Relaxed surfaces of NbAlB (Cmcm)

Miller indices refer to the conventional cell with roughly a = 3.3 Å, b = 14.7 Å, c = 3.1 Å. A slab's termination, or an adsorbate's site, needn't be the most stable one. Unless it was free, the lattice is the bulk crystal's, which may come from another functional.

A (010) slab (4 Al, 4 B and 4 Nb atoms), relaxed in RPBE:
12
Lattice="3.1365 0 0 0 3.354 0 0 0 28.092" pbc="T T F"
Al 0.784 0 7.508
Nb 2.352 1.677 9.069
B 0.784 0 9.909
B 2.352 0 10.827
Nb 0.784 1.677 11.657
Al 2.352 0 13.309
Al 0.784 1.677 14.783
Nb 2.352 0 16.435
B 0.784 1.677 17.265
B 2.352 1.677 18.183
Nb 0.784 0 19.023
Al 2.352 1.677 20.584

A (010) slab with H added as an adsorbate (16 Al, 16 B, 1 H and 16 Nb atoms), relaxed in RPBE with the first 24 atoms held:
49
Lattice="0 6.708 0 -6.273 -3.354 0 0 0 28.092" pbc="T T F"
Al -5.489 0 6.258
Al -2.352 0 6.258
Al -5.489 3.354 6.258
Al -2.352 3.354 6.258
Nb -3.921 -1.677 7.819
Nb -3.921 1.677 7.819
Nb -0.784 1.677 7.819
Nb -0.784 5.031 7.819
B -5.489 0 8.659
B -2.352 0 8.659
B -5.489 3.354 8.659
B -2.352 3.354 8.659
B -3.921 0 9.577
B -0.784 0 9.577
B -3.921 3.354 9.577
B -0.784 3.354 9.577
Nb -5.489 -1.677 10.407
Nb -5.489 1.677 10.407
Nb -2.352 1.677 10.407
Nb -2.352 5.031 10.407
Al -3.921 0 12.059
Al -0.784 0 12.059
Al -3.921 3.354 12.059
Al -0.784 3.354 12.059
Al -5.489 -1.677 13.525
Al -5.491 1.677 13.526
Al -2.351 1.677 13.526
Al -2.353 5.031 13.525
Nb -3.921 0.003 15.176
Nb -0.784 0 15.184
Nb -3.921 3.351 15.176
Nb -0.784 3.354 15.184
B -5.491 -1.677 16.003
B -5.487 1.677 16.005
B -2.354 1.677 16.005
B -2.351 5.031 16.003
B -3.921 -1.677 16.904
B -3.921 1.677 16.93
B -0.792 1.677 16.929
B -0.777 5.031 16.929
Nb -5.477 -0.016 17.779
Nb -2.364 -0.016 17.779
Nb -5.477 3.37 17.779
Nb -2.364 3.37 17.779
Al -3.921 1.677 19.318
Al -0.776 1.677 19.308
Al -0.793 5.031 19.308
Al -3.921 -1.677 19.63
H -3.921 -1.677 21.242

A (010) slab with N added as an adsorbate (16 Al, 16 B, 1 N and 16 Nb atoms), relaxed in RPBE with the first 24 atoms held:
49
Lattice="0 6.708 0 -6.273 -3.354 0 0 0 28.092" pbc="T T F"
Al -5.489 0 6.258
Al -2.352 0 6.258
Al -5.489 3.354 6.258
Al -2.352 3.354 6.258
Nb -3.921 -1.677 7.819
Nb -3.921 1.677 7.819
Nb -0.784 1.677 7.819
Nb -0.784 5.031 7.819
B -5.489 0 8.659
B -2.352 0 8.659
B -5.489 3.354 8.659
B -2.352 3.354 8.659
B -3.921 0 9.577
B -0.784 0 9.577
B -3.921 3.354 9.577
B -0.784 3.354 9.577
Nb -5.489 -1.677 10.407
Nb -5.489 1.677 10.407
Nb -2.352 1.677 10.407
Nb -2.352 5.031 10.407
Al -3.921 0 12.059
Al -0.784 0 12.059
Al -3.921 3.354 12.059
Al -0.784 3.354 12.059
Al -5.489 -1.679 13.528
Al -5.489 1.679 13.528
Al -2.353 1.675 13.528
Al -2.353 5.033 13.528
Nb -3.929 0 15.181
Nb -0.784 0 15.175
Nb -3.913 3.354 15.181
Nb -0.784 3.354 15.178
B -5.489 -1.682 16.007
B -5.489 1.682 16.007
B -2.353 1.672 16.007
B -2.353 5.036 16.007
B -3.921 -1.677 16.931
B -3.921 1.677 16.931
B -0.784 1.714 16.917
B -0.784 4.994 16.917
Nb -5.466 0 17.788
Nb -2.303 0 17.799
Nb -5.538 3.354 17.799
Nb -2.375 3.354 17.788
Al -3.921 -1.677 19.312
Al -3.921 1.677 19.312
Al -0.784 1.827 19.437
Al -0.784 4.881 19.437
N -0.784 0 19.497

A (010) slab with N added as an adsorbate (16 Al, 16 B, 1 N and 16 Nb atoms), relaxed in RPBE with the first 24 atoms held:
49
Lattice="0 6.708 0 -6.273 -3.354 0 0 0 28.092" pbc="T T F"
Al -5.489 0 6.258
Al -2.352 0 6.258
Al -5.489 3.354 6.258
Al -2.352 3.354 6.258
Nb -3.921 -1.677 7.819
Nb -3.921 1.677 7.819
Nb -0.784 1.677 7.819
Nb -0.784 5.031 7.819
B -5.489 0 8.659
B -2.352 0 8.659
B -5.489 3.354 8.659
B -2.352 3.354 8.659
B -3.921 0 9.577
B -0.784 0 9.577
B -3.921 3.354 9.577
B -0.784 3.354 9.577
Nb -5.489 -1.677 10.407
Nb -5.489 1.677 10.407
Nb -2.352 1.677 10.407
Nb -2.352 5.031 10.407
Al -3.921 0 12.059
Al -0.784 0 12.059
Al -3.921 3.354 12.059
Al -0.784 3.354 12.059
Al -5.489 -1.677 13.524
Al -5.489 1.677 13.525
Al -2.356 1.677 13.532
Al -2.349 5.031 13.532
Nb -3.93 -0.001 15.181
Nb -0.775 0.001 15.181
Nb -3.93 3.355 15.181
Nb -0.775 3.353 15.181
B -5.489 -1.677 16.007
B -5.489 1.677 16.002
B -2.361 1.677 16.007
B -2.343 5.031 16.007
B -3.904 -1.677 16.908
B -3.94 1.677 16.938
B -0.8 1.677 16.908
B -0.765 5.031 16.938
Nb -5.489 -0.078 17.831
Nb -2.352 0 17.759
Nb -5.489 3.432 17.831
Nb -2.352 3.354 17.759
Al -3.89 1.677 19.323
Al -0.815 5.031 19.323
Al -3.69 -1.677 19.419
Al -1.015 1.677 19.419
N -5.489 -1.677 19.505
